Relaxed point defects in ZnAu2I4 (I41/a)

Each is one defect in a periodic cell, named by the atoms that it adds and removes. Nearby atoms may have rearranged, and its site needn't be the most stable one. Unless it was free, the lattice is the bulk crystal's, which may come from another functional.

One interstitial Zn atom (Au16I32Zn9, charge +2), relaxed in r2SCAN+rVV10:
57
Lattice="0 11.9454 0 11.9454 0 0 2.9863 2.9863 -14.0364" pbc="T T T"
I 10.828 10.032 -12.708
I 10.394 4.624 -12.622
I 13.559 7.215 -12.629
I 4.477 10.56 -12.579
I 4.934 4.292 -12.46
I 7.25 7.665 -12.47
I 7.705 13.184 -12.486
I 12.734 13.364 -12.047
Au 3.15 4.457 -10.592
Au 8.803 4.574 -10.569
Au 2.837 10.415 -10.587
Au 8.905 7.449 -10.499
Au 3.121 7.455 -10.547
Au 9.475 10.258 -10.519
Au 2.813 13.499 -10.444
Au 9.191 13.683 -10.409
Zn 11.328 12.049 -10.251
I 13.455 4.585 -8.59
I 13.053 10.509 -8.631
I 7.681 10.638 -8.646
I 4.598 13.292 -8.583
I 7.237 4.512 -8.506
I 10.537 7.318 -8.49
I 4.618 7.657 -8.458
I 10.606 1.837 -8.212
Zn 8.866 5.939 -6.965
Zn 3.03 6.092 -7.035
Zn 2.922 12.017 -7.035
Zn 8.987 12.046 -6.862
I 4.357 10.305 -5.671
I 7.344 1.621 -5.555
I 4.467 4.437 -5.595
I 1.394 7.555 -5.581
I 1.505 1.632 -5.495
I 10.398 4.354 -5.519
I 7.494 7.631 -5.518
I 10.486 10.401 -5.522
Au 4.433 11.834 -3.584
Au 7.431 5.939 -3.544
Au 10.412 5.918 -3.469
Au 1.48 5.95 -3.545
Au 4.464 6.021 -3.539
Au 1.451 11.893 -3.498
Au 7.414 11.944 -3.538
Au 10.406 11.967 -3.451
I 7.349 4.217 -1.601
I 4.405 1.429 -1.493
I 1.595 4.359 -1.5
I 4.531 7.589 -1.468
I 1.451 10.204 -1.505
I 7.53 10.328 -1.518
I 10.441 7.497 -1.43
I 10.466 1.53 -1.336
Zn 0.663 0.458 -0.466
Zn 5.914 5.833 -0.122
Zn 6.011 11.879 -0.051
Zn 0.065 5.912 -0.03

One interstitial Au atom (Au17I32Zn8, charge +1), loosely relaxed in r2SCAN+rVV10:
57
Lattice="0 11.9454 0 11.9454 0 0 2.9863 2.9863 -14.0364" pbc="T T T"
I 10.81 10.285 -12.735
I 13.083 13.608 -12.703
I 10.459 4.645 -12.643
I 13.429 7.298 -12.596
I 4.695 4.274 -12.476
I 7.268 7.653 -12.472
I 4.317 10.551 -12.487
I 7.654 13.331 -12.521
Au 8.904 4.498 -10.581
Au 9.412 13.454 -10.59
Au 3.051 4.434 -10.483
Au 3.036 7.438 -10.53
Au 8.938 7.5 -10.5
Au 2.569 10.416 -10.545
Au 9.411 10.446 -10.547
Au 2.547 13.42 -10.522
Au 11.95 11.928 -10.35
I 7.588 10.62 -8.671
I 4.37 13.263 -8.64
I 7.307 4.415 -8.542
I 10.543 7.339 -8.479
I 4.622 7.56 -8.485
I 13.405 4.58 -8.45
I 13.194 10.26 -8.291
I 10.697 13.655 -8.318
Zn 8.905 5.869 -7.021
Zn 3.058 6.069 -6.969
Zn 9.011 12.02 -6.983
Zn 2.933 11.903 -6.936
I 7.396 1.642 -5.653
I 7.485 7.556 -5.592
I 4.503 10.317 -5.574
I 1.536 1.596 -5.461
I 10.442 4.311 -5.547
I 4.499 4.417 -5.528
I 1.472 7.57 -5.49
I 10.409 10.369 -5.516
Au 7.444 12.011 -3.602
Au 10.453 5.921 -3.528
Au 1.514 5.96 -3.464
Au 4.493 6.026 -3.488
Au 7.462 5.967 -3.542
Au 1.48 11.89 -3.458
Au 4.462 11.905 -3.524
Au 10.444 12.001 -3.503
I 7.489 10.382 -1.591
I 4.431 1.549 -1.473
I 10.503 1.652 -1.467
I 7.407 4.343 -1.52
I 10.457 7.541 -1.517
I 1.572 4.383 -1.413
I 4.5 7.624 -1.443
I 1.462 10.28 -1.429
Zn 6.031 11.959 -0.071
Zn 0.055 0.041 -0.033
Zn 5.913 5.922 -0.05
Zn 11.916 5.935 -0.03

Zn in place of one Au atom (Au15I32Zn9, charge +1), relaxed in r2SCAN+rVV10:
56
Lattice="0 11.9454 0 11.9454 0 0 2.9863 2.9863 -14.0364" pbc="T T T"
Zn 3.014 3.113 -14.02
I 10.486 4.576 -12.612
I 7.316 7.529 -12.569
I 13.293 7.534 -12.569
I 4.542 10.501 -12.573
I 10.525 10.493 -12.601
I 7.331 13.505 -12.53
I 13.264 13.667 -12.417
I 4.434 4.541 -12.26
Au 3.011 7.436 -10.596
Zn 2.933 3.541 -10.455
Au 8.952 4.503 -10.527
Au 8.929 7.491 -10.536
Au 2.99 10.257 -10.507
Au 8.96 10.478 -10.535
Au 3.011 13.005 -10.544
Au 8.974 13.463 -10.522
I 13.385 4.599 -8.719
I 4.691 7.385 -8.635
I 10.553 7.469 -8.511
I 7.388 10.476 -8.473
I 13.346 10.479 -8.473
I 4.614 13.427 -8.521
I 10.582 13.454 -8.484
I 7.41 4.436 -8.449
Zn 3.099 5.977 -7.09
Zn 8.986 5.98 -7.004
Zn 8.99 11.966 -7.001
Zn 2.997 11.946 -6.94
I 1.528 7.515 -5.668
I 4.493 4.357 -5.597
I 7.473 7.581 -5.565
I 1.507 1.605 -5.52
I 7.489 1.617 -5.532
I 10.485 4.382 -5.543
I 4.512 10.34 -5.549
I 10.479 10.368 -5.515
Au 1.498 5.974 -3.572
Au 4.473 5.974 -3.556
Au 7.457 5.979 -3.529
Au 10.453 6.005 -3.521
Au 4.49 11.938 -3.499
Au 1.498 11.961 -3.456
Au 7.479 11.973 -3.483
Au 10.465 11.97 -3.47
I 4.41 1.623 -1.481
I 1.476 4.44 -1.472
I 7.43 4.391 -1.483
I 4.46 7.6 -1.529
I 10.425 7.643 -1.505
I 10.463 1.657 -1.442
I 1.479 10.419 -1.359
I 7.454 10.392 -1.43
Zn 11.889 6.031 -0.058
Zn 5.916 0.047 -0.009
Zn 5.938 6.006 -0.03

One Zn vacancy (Au16I32Zn7, charge -2), relaxed in r2SCAN+rVV10:
55
Lattice="0 11.9454 0 11.9454 0 0 2.9863 2.9863 -14.0364" pbc="T T T"
I 10.594 4.447 -12.578
I 7.381 7.467 -12.565
I 13.307 7.503 -12.567
I 4.599 10.421 -12.573
I 10.532 10.469 -12.587
I 7.322 13.475 -12.564
I 4.662 4.579 -12.489
I 13.242 13.359 -12.49
Au 2.987 4.463 -10.563
Au 8.967 4.479 -10.561
Au 2.966 13.469 -10.557
Au 2.997 7.436 -10.548
Au 8.992 7.464 -10.536
Au 2.969 10.494 -10.548
Au 8.944 10.455 -10.54
Au 8.953 13.437 -10.548
I 7.368 4.518 -8.511
I 13.327 4.485 -8.5
I 4.559 7.479 -8.462
I 10.572 7.463 -8.477
I 13.365 10.433 -8.455
I 7.369 10.452 -8.479
I 4.586 13.443 -8.51
I 10.553 13.408 -8.498
Zn 2.955 5.967 -7.033
Zn 8.98 5.952 -7.016
Zn 8.974 11.941 -6.976
Zn 3.009 11.975 -7.012
I 7.436 1.595 -5.569
I 4.475 4.37 -5.557
I 7.473 7.567 -5.561
I 4.515 10.366 -5.554
I 1.5 1.598 -5.536
I 10.433 4.362 -5.521
I 1.501 7.564 -5.517
I 10.447 10.34 -5.526
Au 4.474 5.95 -3.499
Au 1.489 5.962 -3.473
Au 7.464 5.993 -3.498
Au 10.449 5.967 -3.472
Au 1.467 11.93 -3.485
Au 4.447 11.938 -3.48
Au 7.496 11.981 -3.482
Au 10.481 11.965 -3.48
I 10.351 1.699 -1.562
I 1.59 10.25 -1.563
I 4.498 1.621 -1.454
I 1.464 4.329 -1.462
I 7.469 4.39 -1.464
I 4.468 7.55 -1.46
I 10.47 7.602 -1.459
I 7.428 10.329 -1.476
Zn 0 5.969 0
Zn 5.971 5.971 -0.002
Zn 5.971 11.944 -0.004

One Au vacancy (Au15I32Zn8, charge -1), loosely relaxed in r2SCAN+rVV10:
55
Lattice="0 11.9454 0 11.9454 0 0 2.9863 2.9863 -14.0364" pbc="T T T"
Zn 8.915 2.989 -14.034
Zn 14.924 8.91 -14.021
Zn 3.059 3.153 -13.861
I 10.543 4.462 -12.593
I 7.37 7.466 -12.56
I 4.581 10.435 -12.588
I 10.55 10.468 -12.583
I 7.312 13.474 -12.553
I 13.31 7.453 -12.546
I 13.339 13.485 -12.549
I 4.404 4.522 -12.239
Au 8.966 4.48 -10.534
Au 2.965 7.437 -10.513
Au 8.999 7.466 -10.537
Au 2.992 10.452 -10.533
Au 8.965 10.457 -10.53
Au 8.935 13.444 -10.528
Au 3.022 13.47 -10.545
I 13.498 4.457 -8.821
I 7.374 4.487 -8.485
I 4.591 7.42 -8.505
I 10.602 7.409 -8.5
I 7.396 10.438 -8.465
I 13.338 10.468 -8.487
I 4.606 13.443 -8.496
I 10.561 13.449 -8.499
Zn 2.891 5.831 -7.201
Zn 8.988 5.948 -7.022
Zn 3.007 11.968 -7.029
Zn 8.996 11.959 -7.012
I 1.507 1.627 -5.565
I 4.473 4.377 -5.579
I 1.511 7.486 -5.603
I 7.499 7.576 -5.554
I 7.477 1.588 -5.542
I 10.457 4.36 -5.535
I 4.456 10.327 -5.545
I 10.478 10.356 -5.531
Au 1.494 5.906 -3.542
Au 4.469 5.963 -3.535
Au 7.458 5.974 -3.518
Au 10.452 5.964 -3.497
Au 7.472 11.926 -3.507
Au 1.494 12.01 -3.486
Au 4.481 11.965 -3.531
Au 10.461 11.954 -3.482
I 4.476 1.609 -1.482
I 10.447 1.609 -1.45
I 1.497 4.341 -1.469
I 7.462 4.386 -1.469
I 4.465 7.563 -1.489
I 10.481 7.574 -1.462
I 7.435 10.337 -1.461
I 1.479 10.449 -1.414
Zn 5.96 5.978 -0.002
